Relaxed point defects in Mg3Ga4Al2Te12 (P1)

Each is one defect in a periodic cell, named by the atoms that it adds and removes. Nearby atoms may have rearranged, and its site needn't be the most stable one. Unless it was free, the lattice is the bulk crystal's, which may come from another functional.

One Te vacancy (Al6Ga12Mg9Te35, charge +2), relaxed in r2SCAN:
62
Lattice="6.7153 -3.9882 8.2747 5.8262 -5.2098 -8.277 9.6138 13.1608 -8.2789" pbc="T T T"
Mg 17.289 5.447 -12.469
Al 13.513 7.374 -11.808
Te 15.182 5.75 -10.696
Te 11.502 7.713 -10.106
Te 10.913 0.668 -9.424
Mg 9.292 -1.456 -9.005
Te 16.429 2.28 -8.902
Mg 16.49 7.137 -8.715
Al 12.549 9.053 -8.041
Te 18.592 5.585 -7.751
Te 8.947 5.609 -7.747
Te 14.354 7.512 -6.927
Te 7.632 -1.602 -6.82
Ga 7.817 3.532 -6.709
Ga 17.445 3.504 -6.71
Te 13.452 0.5 -6.603
Te 10.527 9.646 -6.568
Te 9.755 2.049 -5.658
Te 19.383 2.023 -5.686
Mg 9.645 7.172 -5.583
Te 8.652 -5.153 -5.158
Te 15.389 4.089 -5.181
Te 5.759 4.024 -5.149
Mg 12.863 -1.622 -5.038
Ga 18.227 -0.278 -4.872
Ga 8.581 -0.182 -4.779
Ga 15.282 8.765 -4.82
Te 14.654 -3.617 -4.459
Te 11.704 5.625 -4.45
Te 4.996 -3.575 -4.443
Mg 14.416 1.664 -4.257
Mg 4.842 1.55 -4.21
Te 10.547 -1.501 -3.558
Te 7.698 7.714 -3.634
Te 17.345 7.657 -3.62
Al 10.609 3.439 -3.508
Ga 6.82 5.311 -3.12
Ga 16.376 5.28 -3.056
Ga 9.706 -3.925 -3.024
Te 16.454 0.187 -2.99
Te 13.582 9.311 -2.923
Te 6.835 0.145 -2.825
Te 12.29 1.78 -2.455
Ga 5.954 -2.317 -2.353
Te 2.672 1.798 -2.407
Ga 15.568 -2.205 -2.349
Ga 12.613 6.891 -2.328
Te 11.53 -5.451 -1.774
Te 8.602 3.77 -1.794
Te 7.921 -3.503 -1.121
Te 14.62 5.715 -1.129
Te 3.891 -1.737 -0.624
Te 13.528 -1.717 -0.631
Mg 13.566 3.196 -0.448
Al 9.728 5.154 0.235
Al 12.573 -4.012 0.285
Te 11.45 3.549 1.375
Te 10.518 -3.507 1.75
Ga 4.647 -1.162 1.812
Te 6.917 -2.025 2.61
Mg 9.66 -6.01 2.679
Al 7.665 -0.576 4.773

One Te vacancy (Al6Ga12Mg9Te35, charge -2), relaxed in r2SCAN:
62
Lattice="6.7153 -3.9882 8.2747 5.8262 -5.2098 -8.277 9.6138 13.1608 -8.2789" pbc="T T T"
Mg 17.277 5.56 -12.556
Al 13.505 7.508 -11.876
Te 15.259 6.023 -10.678
Te 11.516 7.811 -10.108
Te 10.838 0.51 -9.412
Te 16.389 2.289 -8.92
Mg 9.792 -2.027 -8.69
Al 12.599 9.227 -8.038
Te 18.383 5.817 -7.868
Te 8.919 5.543 -7.701
Te 14.568 7.721 -7.135
Te 7.731 -1.665 -6.827
Ga 17.387 3.674 -6.79
Ga 7.834 3.411 -6.669
Te 13.442 0.373 -6.487
Te 10.5 9.537 -6.546
Te 19.309 2.116 -5.72
Te 9.727 1.917 -5.557
Mg 9.636 7.118 -5.563
Mg 12.407 -2.068 -5.379
Te 15.346 4.055 -5.154
Te 5.775 3.939 -5.116
Te 8.693 -5.172 -5.036
Ga 18.202 -0.212 -4.883
Ga 15.285 8.928 -4.917
Ga 8.594 -0.444 -4.626
Te 14.621 -3.557 -4.455
Te 4.919 -3.471 -4.453
Te 11.694 5.583 -4.455
Mg 4.908 1.368 -4.228
Mg 14.438 1.56 -4.215
Te 7.672 7.731 -3.654
Te 17.295 7.723 -3.679
Al 10.609 3.385 -3.506
Te 10.489 -1.739 -3.379
Ga 6.755 5.315 -3.088
Ga 16.397 5.335 -3.095
Te 13.514 9.302 -3.003
Te 16.489 0.134 -2.925
Te 6.808 -0.072 -2.804
Ga 9.296 -4.177 -2.506
Te 2.788 1.798 -2.486
Te 12.309 1.771 -2.407
Ga 12.597 6.91 -2.355
Ga 15.545 -2.3 -2.346
Ga 6.037 -2.699 -1.956
Te 11.698 -5.559 -1.754
Te 8.608 3.797 -1.801
Te 14.612 5.734 -1.155
Mg 7.075 -5.164 -0.91
Te 13.556 -1.783 -0.597
Te 3.752 -1.585 -0.589
Mg 13.599 3.208 -0.441
Al 12.668 -4.157 0.254
Al 9.668 5.169 0.266
Te 6.021 1.649 0.651
Te 11.468 3.593 1.357
Te 10.557 -3.503 1.627
Ga 4.796 -0.467 1.603
Mg 9.645 -5.973 2.627
Te 6.836 -1.92 2.588
Al 7.761 -0.592 4.753

One Te vacancy (Al6Ga12Mg9Te35, charge +1, atomic moments summing to 0.5 μB), relaxed in r2SCAN:
62
Lattice="6.7153 -3.9882 8.2747 5.8262 -5.2098 -8.277 9.6138 13.1608 -8.2789" pbc="T T T"
Mg 17.302 5.558 -12.513
Al 13.511 7.373 -11.808
Te 15.182 5.739 -10.71
Te 11.522 7.691 -10.081
Te 10.912 0.685 -9.43
Mg 9.318 -1.459 -8.978
Te 16.442 2.285 -8.916
Mg 16.467 7.155 -8.727
Al 12.604 9.143 -8.061
Te 18.58 5.604 -7.761
Te 8.938 5.614 -7.743
Te 14.376 7.562 -6.91
Te 7.653 -1.602 -6.804
Ga 7.815 3.533 -6.701
Ga 17.451 3.518 -6.722
Te 13.457 0.482 -6.596
Te 10.527 9.67 -6.6
Te 19.385 2.023 -5.7
Te 9.755 2.051 -5.65
Mg 9.671 7.21 -5.607
Te 15.401 4.106 -5.183
Te 8.67 -5.089 -5.136
Te 5.751 4.015 -5.142
Mg 12.835 -1.64 -5.021
Ga 18.227 -0.269 -4.883
Ga 8.589 -0.19 -4.752
Ga 15.382 8.837 -4.822
Te 5.005 -3.608 -4.493
Te 11.709 5.64 -4.47
Te 14.636 -3.625 -4.445
Mg 14.427 1.68 -4.271
Mg 4.825 1.532 -4.203
Te 7.702 7.716 -3.657
Te 17.377 7.639 -3.582
Te 10.547 -1.49 -3.514
Al 10.616 3.46 -3.521
Ga 6.816 5.318 -3.125
Ga 9.66 -3.93 -3.014
Te 16.452 0.188 -2.996
Ga 16.427 5.26 -3.047
Te 13.583 9.333 -2.967
Te 6.819 0.123 -2.841
Te 12.305 1.811 -2.462
Ga 5.894 -2.343 -2.364
Ga 15.555 -2.207 -2.362
Te 2.691 1.812 -2.377
Ga 12.64 6.925 -2.36
Te 11.529 -5.435 -1.758
Te 8.609 3.781 -1.801
Te 7.889 -3.48 -1.107
Te 14.632 5.731 -1.149
Te 3.893 -1.706 -0.701
Te 13.535 -1.719 -0.619
Mg 13.576 3.226 -0.453
Al 9.735 5.165 0.228
Al 12.585 -4.028 0.294
Te 11.45 3.55 1.367
Te 10.523 -3.515 1.745
Ga 4.353 -1.742 2.009
Te 6.93 -1.996 2.612
Mg 9.662 -6.02 2.695
Al 7.645 -0.616 4.77

One Te vacancy (Al6Ga12Mg9Te35, charge -1, atomic moments summing to 0.6 μB), relaxed in r2SCAN:
62
Lattice="6.7153 -3.9882 8.2747 5.8262 -5.2098 -8.277 9.6138 13.1608 -8.2789" pbc="T T T"
Mg 17.295 5.505 -12.553
Al 13.508 7.449 -11.875
Te 15.269 5.965 -10.682
Te 11.536 7.786 -10.112
Te 10.848 0.539 -9.396
Mg 16.704 7.847 -9.151
Te 16.395 2.28 -8.919
Mg 9.779 -1.976 -8.664
Al 12.643 9.171 -8.05
Te 18.451 5.793 -7.83
Te 8.91 5.543 -7.703
Te 14.616 7.689 -7.117
Te 7.672 -1.628 -6.841
Ga 17.386 3.651 -6.786
Ga 7.799 3.438 -6.654
Te 10.543 9.543 -6.58
Te 13.443 0.383 -6.485
Te 19.319 2.093 -5.734
Te 9.724 1.948 -5.588
Mg 9.643 7.125 -5.578
Mg 12.444 -2.05 -5.39
Te 15.352 4.056 -5.156
Te 8.631 -5.197 -5.126
Te 5.753 3.941 -5.074
Ga 18.2 -0.235 -4.883
Ga 15.31 8.914 -4.895
Ga 8.575 -0.366 -4.695
Te 4.966 -3.532 -4.475
Te 11.698 5.586 -4.458
Te 14.606 -3.563 -4.41
Mg 4.818 1.408 -4.16
Mg 14.445 1.56 -4.211
Te 7.683 7.734 -3.66
Te 17.307 7.705 -3.636
Al 10.608 3.392 -3.509
Te 10.459 -1.68 -3.417
Ga 6.77 5.324 -3.071
Ga 16.391 5.312 -3.085
Te 13.533 9.286 -2.99
Te 16.498 0.138 -2.922
Te 6.816 -0.063 -2.814
Ga 9.268 -4.052 -2.737
Te 2.697 1.808 -2.386
Te 12.296 1.76 -2.423
Ga 15.544 -2.28 -2.316
Ga 12.6 6.891 -2.35
Ga 6.149 -2.66 -2.143
Te 11.547 -5.47 -1.752
Te 8.617 3.798 -1.795
Te 14.607 5.706 -1.15
Te 3.952 -1.686 -0.623
Te 13.532 -1.746 -0.588
Mg 13.576 3.183 -0.438
Al 12.604 -4.094 0.264
Al 9.674 5.16 0.278
Te 6.009 1.668 0.652
Te 11.452 3.566 1.37
Ga 4.851 -0.465 1.607
Te 10.514 -3.481 1.683
Te 6.842 -1.909 2.643
Mg 9.65 -5.961 2.676
Al 7.695 -0.559 4.814

One Mg vacancy (Al6Ga12Mg8Te36, charge -2), relaxed in r2SCAN:
62
Lattice="6.7153 -3.9882 8.2747 5.8262 -5.2098 -8.277 9.6138 13.1608 -8.2789" pbc="T T T"
Mg 17.344 5.542 -12.468
Al 13.526 7.423 -11.776
Te 15.209 5.79 -10.671
Te 11.526 7.778 -10.058
Te 10.83 0.478 -9.442
Te 16.454 2.259 -8.87
Mg 9.72 -2.053 -8.836
Mg 16.5 7.246 -8.696
Al 12.63 9.173 -8.016
Te 8.885 5.578 -7.676
Te 18.554 5.659 -7.651
Te 7.686 -1.615 -6.952
Te 14.375 7.568 -6.878
Ga 17.453 3.527 -6.685
Ga 7.722 3.477 -6.621
Te 13.475 0.437 -6.537
Te 10.559 9.633 -6.524
Mg 12.493 -2.015 -5.552
Te 9.75 2.009 -5.65
Te 19.371 2.023 -5.629
Mg 9.64 7.171 -5.571
Te 8.651 -5.14 -5.102
Te 15.389 3.992 -5.119
Te 5.728 3.66 -4.987
Ga 8.48 -0.275 -4.803
Ga 18.217 -0.303 -4.826
Ga 15.327 8.944 -4.826
Te 4.991 -3.569 -4.425
Te 14.569 -3.54 -4.444
Te 11.683 5.609 -4.434
Mg 14.443 1.501 -4.194
Te 10.546 -1.473 -3.613
Te 7.673 7.641 -3.638
Te 17.339 7.718 -3.611
Al 10.575 3.392 -3.518
Ga 6.686 5.221 -3.18
Te 6.59 0.177 -3.127
Ga 16.411 5.33 -3.085
Ga 9.699 -3.878 -3.018
Te 16.493 0.103 -2.899
Te 13.564 9.316 -2.904
Te 2.739 1.81 -2.595
Ga 5.988 -2.202 -2.352
Te 12.308 1.806 -2.424
Ga 15.513 -2.322 -2.312
Ga 12.621 6.901 -2.339
Te 11.534 -5.415 -1.813
Te 8.618 3.784 -1.786
Te 7.943 -3.415 -1.088
Te 14.63 5.716 -1.142
Te 3.905 -1.678 -0.617
Te 13.524 -1.72 -0.611
Mg 13.579 3.202 -0.425
Al 12.548 -4.04 0.291
Al 9.705 5.122 0.258
Te 5.999 1.638 0.553
Te 11.472 3.538 1.398
Ga 4.869 -0.452 1.59
Te 10.602 -3.418 1.767
Te 6.825 -1.92 2.612
Mg 9.778 -5.834 2.721
Al 7.732 -0.578 4.796

One Mg vacancy (Al6Ga12Mg8Te36, charge -1, atomic moments summing to 0.6 μB), relaxed in r2SCAN:
62
Lattice="6.7153 -3.9882 8.2747 5.8262 -5.2098 -8.277 9.6138 13.1608 -8.2789" pbc="T T T"
Mg 17.35 5.525 -12.463
Al 13.51 7.35 -11.748
Te 15.229 5.763 -10.646
Te 11.518 7.753 -10.041
Te 10.826 0.514 -9.443
Mg 9.812 -2.053 -8.9
Te 16.454 2.258 -8.867
Mg 16.489 7.274 -8.702
Al 12.619 9.159 -8.011
Te 8.897 5.594 -7.69
Te 18.549 5.661 -7.686
Te 7.767 -1.679 -7.005
Te 14.383 7.578 -6.874
Ga 17.446 3.527 -6.684
Ga 7.724 3.528 -6.611
Te 13.47 0.459 -6.547
Te 10.556 9.645 -6.526
Te 9.738 2.032 -5.664
Mg 12.484 -1.989 -5.597
Te 19.362 2.014 -5.633
Mg 9.643 7.178 -5.57
Te 8.674 -5.156 -5.124
Te 15.388 4.01 -5.122
Te 5.731 3.78 -4.986
Ga 8.5 -0.269 -4.903
Ga 18.211 -0.31 -4.826
Ga 15.326 8.94 -4.815
Te 4.989 -3.649 -4.415
Te 14.532 -3.521 -4.43
Te 11.69 5.615 -4.438
Mg 14.441 1.519 -4.2
Te 10.518 -1.43 -3.631
Te 7.693 7.681 -3.626
Te 17.327 7.701 -3.578
Al 10.586 3.403 -3.517
Te 6.372 0.176 -3.405
Ga 9.668 -3.841 -3.058
Ga 6.724 5.276 -3.146
Ga 16.4 5.306 -3.062
Te 16.49 0.123 -2.899
Te 13.572 9.312 -2.896
Te 2.659 1.802 -2.544
Ga 5.9 -2.222 -2.378
Te 12.303 1.803 -2.426
Ga 15.506 -2.291 -2.319
Ga 12.622 6.896 -2.332
Te 11.479 -5.371 -1.778
Te 8.621 3.795 -1.792
Te 7.931 -3.357 -1.114
Te 14.624 5.711 -1.126
Te 3.881 -1.676 -0.626
Te 13.515 -1.714 -0.584
Mg 13.564 3.203 -0.418
Al 12.657 -4.074 0.277
Al 9.709 5.125 0.268
Te 6.059 1.605 0.503
Te 11.456 3.525 1.409
Ga 4.898 -0.457 1.567
Te 10.91 -3.565 2.128
Te 6.833 -1.915 2.643
Mg 9.704 -5.993 2.777
Al 7.701 -0.548 4.823

One Ga vacancy (Al6Ga11Mg9Te36, charge -3), relaxed in r2SCAN:
62
Lattice="6.7153 -3.9882 8.2747 5.8262 -5.2098 -8.277 9.6138 13.1608 -8.2789" pbc="T T T"
Mg 17.252 5.587 -12.454
Al 13.528 7.521 -11.821
Te 15.099 5.766 -10.687
Te 11.505 7.783 -10.053
Te 10.819 0.461 -9.431
Te 16.408 2.279 -8.893
Mg 16.429 7.339 -8.8
Mg 9.761 -2.059 -8.681
Al 12.603 9.253 -8.013
Te 18.433 5.648 -7.766
Te 8.918 5.643 -7.721
Te 14.309 7.539 -6.909
Te 7.713 -1.592 -6.845
Ga 7.838 3.507 -6.695
Ga 17.427 3.532 -6.702
Te 13.47 0.399 -6.535
Te 10.507 9.629 -6.503
Te 9.826 2.078 -5.696
Mg 12.499 -2.066 -5.554
Te 19.327 2.024 -5.639
Mg 9.646 7.193 -5.555
Te 5.741 4.01 -5.195
Te 8.665 -5.143 -5.055
Te 15.371 3.996 -5.105
Ga 18.195 -0.276 -4.867
Ga 15.297 8.889 -4.885
Ga 8.568 -0.215 -4.724
Te 14.596 -3.598 -4.446
Te 11.682 5.634 -4.419
Te 4.976 -3.528 -4.343
Mg 4.968 1.442 -4.195
Mg 14.431 1.518 -4.207
Te 17.322 7.687 -3.679
Te 10.619 -1.52 -3.611
Te 7.652 7.662 -3.631
Al 10.594 3.421 -3.528
Ga 6.737 5.255 -3.11
Ga 16.428 5.314 -3.062
Te 13.542 9.341 -2.96
Ga 9.584 -3.88 -2.914
Te 16.467 0.079 -2.919
Te 6.975 0.251 -2.85
Te 2.749 1.791 -2.469
Te 12.302 1.819 -2.417
Ga 15.514 -2.337 -2.335
Ga 12.614 6.955 -2.331
Te 11.585 -5.415 -1.775
Te 8.601 3.762 -1.801
Te 7.811 -3.408 -1.203
Te 14.623 5.766 -1.143
Te 4.021 -1.746 -0.618
Te 13.537 -1.731 -0.601
Mg 13.579 3.262 -0.445
Al 9.689 5.157 0.221
Al 12.621 -4.081 0.295
Te 5.983 1.574 0.6
Te 11.442 3.556 1.352
Ga 4.756 -0.562 1.56
Te 10.571 -3.546 1.755
Te 6.818 -1.945 2.63
Mg 9.764 -6.092 2.696
Al 7.705 -0.619 4.78

One Ga vacancy (Al6Ga11Mg9Te36, charge -2, atomic moments summing to 0.6 μB), relaxed in r2SCAN:
62
Lattice="6.7153 -3.9882 8.2747 5.8262 -5.2098 -8.277 9.6138 13.1608 -8.2789" pbc="T T T"
Mg 17.273 5.563 -12.45
Al 13.536 7.484 -11.798
Te 15.138 5.76 -10.662
Te 11.508 7.772 -10.049
Te 10.818 0.472 -9.433
Te 16.408 2.278 -8.893
Mg 9.756 -2.042 -8.692
Mg 16.428 7.302 -8.739
Al 12.613 9.232 -8.014
Te 8.923 5.644 -7.729
Te 18.474 5.648 -7.705
Te 7.683 -1.58 -6.872
Te 14.318 7.534 -6.875
Ga 7.829 3.518 -6.705
Ga 17.416 3.52 -6.693
Te 13.468 0.407 -6.541
Te 10.523 9.659 -6.519
Te 9.812 2.081 -5.706
Mg 12.522 -2.055 -5.568
Te 19.333 2.026 -5.635
Mg 9.646 7.211 -5.574
Te 5.735 4.008 -5.193
Te 8.633 -5.141 -5.092
Te 15.366 3.997 -5.103
Ga 18.195 -0.28 -4.867
Ga 8.556 -0.185 -4.765
Ga 15.305 8.888 -4.849
Te 14.598 -3.597 -4.445
Te 11.68 5.651 -4.427
Te 5.055 -3.561 -4.271
Mg 4.885 1.472 -4.217
Mg 14.427 1.515 -4.208
Te 10.61 -1.484 -3.633
Te 7.658 7.668 -3.64
Te 17.33 7.679 -3.639
Al 10.595 3.437 -3.538
Ga 6.739 5.263 -3.109
Ga 16.415 5.303 -3.052
Ga 9.622 -3.854 -3.016
Te 16.471 0.087 -2.922
Te 6.884 0.16 -2.921
Te 13.551 9.342 -2.93
Te 2.705 1.778 -2.446
Te 12.29 1.823 -2.429
Ga 15.518 -2.325 -2.338
Ga 12.613 6.946 -2.325
Te 11.54 -5.392 -1.8
Te 8.598 3.76 -1.815
Te 7.873 -3.362 -1.149
Te 14.617 5.752 -1.133
Te 4.148 -1.807 -0.621
Te 13.521 -1.713 -0.614
Mg 13.569 3.249 -0.445
Al 9.686 5.151 0.221
Al 12.603 -4.055 0.265
Te 5.982 1.589 0.588
Te 11.436 3.555 1.356
Ga 4.78 -0.541 1.558
Te 10.498 -3.579 1.7
Te 6.811 -1.941 2.646
Mg 9.796 -6.117 2.784
Al 7.698 -0.604 4.776

One Al vacancy (Al5Ga12Mg9Te36, charge -3), relaxed in r2SCAN:
62
Lattice="6.7153 -3.9882 8.2747 5.8262 -5.2098 -8.277 9.6138 13.1608 -8.2789" pbc="T T T"
Mg 17.402 5.604 -12.473
Al 13.532 7.453 -11.789
Te 15.229 5.824 -10.698
Te 11.538 7.773 -10.055
Te 10.808 0.461 -9.428
Te 16.444 2.274 -8.872
Mg 16.51 7.259 -8.697
Mg 9.654 -2.012 -8.554
Al 12.634 9.168 -8.014
Te 8.933 5.62 -7.696
Te 18.537 5.628 -7.673
Te 7.577 -1.474 -6.916
Te 14.379 7.561 -6.877
Ga 7.792 3.407 -6.82
Ga 17.433 3.522 -6.676
Te 13.471 0.423 -6.524
Te 10.584 9.63 -6.498
Te 9.759 2.036 -5.623
Te 19.376 2.038 -5.633
Mg 9.64 7.172 -5.563
Mg 12.544 -2.055 -5.501
Te 8.592 -5.1 -5.222
Te 5.779 3.936 -5.161
Te 15.375 3.97 -5.091
Ga 8.585 -0.401 -4.896
Ga 18.213 -0.283 -4.807
Ga 15.346 8.963 -4.842
Te 4.967 -3.536 -4.475
Te 14.617 -3.581 -4.413
Te 11.696 5.635 -4.422
Mg 4.668 1.432 -4.304
Mg 14.434 1.468 -4.166
Te 10.605 -1.51 -3.569
Te 7.682 7.66 -3.625
Te 17.312 7.677 -3.606
Al 10.598 3.409 -3.532
Ga 9.742 -3.96 -3.112
Ga 6.692 5.252 -3.101
Ga 16.387 5.305 -3.051
Te 6.836 0.153 -2.961
Te 16.492 0.087 -2.898
Te 13.613 9.362 -2.886
Ga 5.953 -2.252 -2.369
Te 2.642 1.845 -2.397
Te 12.284 1.79 -2.41
Ga 12.639 6.948 -2.345
Ga 15.423 -2.308 -2.219
Te 11.469 -5.414 -1.851
Te 8.624 3.799 -1.796
Te 7.943 -3.438 -1.173
Te 14.609 5.704 -1.121
Te 13.488 -1.853 -0.566
Te 3.921 -1.693 -0.625
Mg 13.58 3.174 -0.425
Al 9.696 5.145 0.261
Te 6.016 1.638 0.579
Te 11.476 3.579 1.389
Ga 4.892 -0.465 1.621
Te 10.466 -3.517 1.669
Te 6.887 -1.945 2.544
Mg 9.698 -5.834 2.69
Al 7.604 -0.558 4.797

One Al vacancy (Al5Ga12Mg9Te36, charge -2, atomic moments summing to 0.6 μB), relaxed in r2SCAN:
62
Lattice="6.7153 -3.9882 8.2747 5.8262 -5.2098 -8.277 9.6138 13.1608 -8.2789" pbc="T T T"
Mg 17.351 5.59 -12.499
Al 13.529 7.408 -11.75
Te 15.215 5.759 -10.68
Te 11.51 7.777 -10.067
Te 10.798 0.481 -9.455
Te 16.468 2.276 -8.873
Mg 16.508 7.201 -8.704
Mg 9.424 -1.852 -8.583
Al 12.606 9.149 -8.019
Te 8.932 5.574 -7.712
Te 18.572 5.619 -7.67
Te 14.379 7.574 -6.889
Ga 7.796 3.376 -6.83
Te 7.367 -1.499 -6.713
Ga 17.456 3.511 -6.672
Te 13.487 0.48 -6.54
Te 10.555 9.582 -6.507
Te 9.764 2.016 -5.6
Te 19.399 2.034 -5.626
Mg 9.649 7.109 -5.567
Mg 12.52 -1.977 -5.54
Te 8.535 -5.107 -5.285
Te 5.789 3.92 -5.157
Te 15.391 4.003 -5.116
Ga 15.32 9.002 -4.868
Ga 8.556 -0.306 -4.783
Ga 18.248 -0.296 -4.811
Te 14.594 -3.532 -4.486
Te 4.997 -3.572 -4.387
Te 11.715 5.6 -4.423
Mg 4.753 1.463 -4.162
Mg 14.46 1.507 -4.174
Te 10.577 -1.516 -3.578
Te 7.7 7.625 -3.619
Te 17.308 7.739 -3.623
Al 10.628 3.386 -3.494
Ga 9.695 -3.966 -3.182
Ga 6.72 5.221 -3.095
Ga 16.396 5.342 -3.081
Te 16.529 0.129 -2.91
Te 13.589 9.378 -2.917
Te 6.877 0.159 -2.787
Te 12.323 1.765 -2.394
Te 2.573 1.901 -2.44
Ga 12.645 6.953 -2.362
Ga 5.966 -2.266 -2.285
Ga 15.468 -2.259 -2.305
Te 11.413 -5.445 -1.945
Te 8.644 3.783 -1.777
Te 7.981 -3.504 -1.164
Te 14.631 5.736 -1.141
Te 3.877 -1.698 -0.65
Te 13.563 -1.941 -0.589
Mg 13.615 3.197 -0.431
Al 9.719 5.156 0.271
Te 5.796 1.782 0.564
Te 11.506 3.584 1.382
Ga 4.83 -0.42 1.542
Te 10.985 -3.778 1.739
Te 6.848 -1.892 2.489
Mg 9.705 -5.939 2.751
Al 7.565 -0.491 4.715

One interstitial Te atom (Al6Ga12Mg9Te37, charge -2), loosely relaxed in r2SCAN:
64
Lattice="6.7153 -3.9882 8.2747 5.8262 -5.2098 -8.277 9.6138 13.1608 -8.2789" pbc="T T T"
Te 15.169 7.625 -14.838
Mg 16.839 5.803 -13.092
Al 13.986 7.487 -12.444
Te 15.204 5.81 -10.852
Te 11.801 7.828 -10.476
Te 10.821 0.501 -9.355
Te 16.4 2.239 -8.969
Mg 16.545 7.178 -8.85
Mg 9.798 -1.99 -8.595
Al 12.661 9.009 -8.217
Te 8.835 5.56 -7.717
Te 18.552 5.571 -7.718
Te 14.446 7.508 -7.019
Ga 17.467 3.409 -6.762
Te 10.508 9.198 -6.834
Te 7.737 -1.631 -6.744
Ga 7.752 3.473 -6.647
Te 13.482 0.429 -6.519
Te 19.257 1.735 -5.783
Te 9.736 2.025 -5.624
Mg 12.577 -1.993 -5.453
Mg 9.578 6.999 -5.506
Te 15.417 3.973 -5.182
Te 5.702 3.969 -5.074
Te 8.725 -4.977 -4.905
Ga 17.989 -0.394 -4.887
Ga 15.219 8.875 -4.892
Ga 8.625 -0.268 -4.674
Te 11.706 5.541 -4.501
Te 14.564 -3.637 -4.323
Te 5.213 -3.165 -4.191
Mg 14.45 1.544 -4.189
Mg 4.873 1.489 -4.029
Te 7.578 7.675 -3.663
Te 17.255 7.702 -3.686
Te 10.678 -1.445 -3.47
Al 10.609 3.407 -3.502
Te 13.259 9.381 -3.258
Ga 6.734 5.297 -3.05
Ga 16.457 5.262 -3.111
Te 16.39 0.035 -2.855
Ga 9.754 -3.835 -2.806
Te 7.033 0.32 -2.683
Te 12.329 1.833 -2.399
Ga 12.616 6.947 -2.447
Te 2.695 1.769 -2.282
Ga 15.473 -2.34 -2.227
Ga 5.907 -2.025 -2.002
Te 8.606 3.797 -1.801
Te 11.564 -5.486 -1.59
Te 14.633 5.788 -1.219
Te 7.947 -3.389 -0.921
Te 13.462 -1.79 -0.516
Mg 13.55 3.306 -0.4
Te 3.822 -1.618 -0.34
Al 9.702 5.136 0.243
Al 12.639 -4.104 0.432
Te 6.035 1.639 0.691
Te 11.315 3.38 1.316
Ga 4.865 -0.411 1.806
Te 10.596 -3.544 1.9
Te 6.819 -1.931 2.742
Mg 9.709 -6.061 2.751
Al 7.676 -0.627 4.921

One interstitial Te atom (Al6Ga12Mg9Te37, charge -1, atomic moments summing to 0.6 μB), loosely relaxed in r2SCAN:
64
Lattice="6.7153 -3.9882 8.2747 5.8262 -5.2098 -8.277 9.6138 13.1608 -8.2789" pbc="T T T"
Te 15.202 7.61 -14.654
Mg 16.995 5.734 -12.847
Al 13.836 7.387 -12.28
Te 15.177 5.76 -10.755
Te 11.717 7.781 -10.381
Te 10.826 0.509 -9.355
Te 16.386 2.236 -8.961
Mg 16.529 7.168 -8.801
Mg 9.797 -1.987 -8.607
Al 12.659 9.047 -8.203
Te 8.853 5.578 -7.743
Te 18.553 5.553 -7.715
Te 14.42 7.538 -6.985
Te 7.722 -1.645 -6.755
Te 10.542 9.365 -6.766
Ga 17.396 3.431 -6.748
Ga 7.761 3.493 -6.656
Te 13.472 0.443 -6.527
Te 19.154 1.747 -5.713
Te 9.748 2.041 -5.644
Mg 9.578 7.073 -5.561
Mg 12.596 -1.992 -5.477
Te 15.369 4 -5.166
Te 5.709 3.98 -5.085
Te 8.815 -5.031 -4.951
Ga 17.989 -0.464 -4.877
Ga 15.226 8.899 -4.873
Ga 8.651 -0.258 -4.722
Te 11.681 5.592 -4.499
Te 14.583 -3.627 -4.34
Te 5.065 -3.251 -4.24
Mg 14.44 1.544 -4.193
Mg 4.846 1.502 -4.062
Te 7.588 7.667 -3.673
Te 17.247 7.702 -3.653
Te 10.694 -1.435 -3.496
Al 10.603 3.431 -3.518
Te 13.323 9.384 -3.158
Ga 16.429 5.265 -3.098
Ga 6.733 5.289 -3.049
Ga 9.811 -3.835 -2.864
Te 16.405 0.046 -2.868
Te 7.011 0.283 -2.756
Te 12.309 1.842 -2.418
Ga 12.598 6.946 -2.424
Te 2.693 1.771 -2.294
Ga 15.484 -2.337 -2.236
Ga 6.002 -2.085 -2.102
Te 8.599 3.785 -1.813
Te 11.579 -5.468 -1.623
Te 14.611 5.778 -1.203
Te 7.979 -3.425 -0.987
Te 13.474 -1.771 -0.534
Te 3.915 -1.643 -0.455
Mg 13.541 3.288 -0.416
Al 9.683 5.131 0.239
Al 12.646 -4.086 0.412
Te 6.067 1.66 0.646
Te 11.314 3.384 1.306
Ga 4.948 -0.428 1.717
Te 10.584 -3.53 1.86
Mg 9.619 -6.004 2.716
Te 6.867 -1.953 2.71
Al 7.697 -0.62 4.888
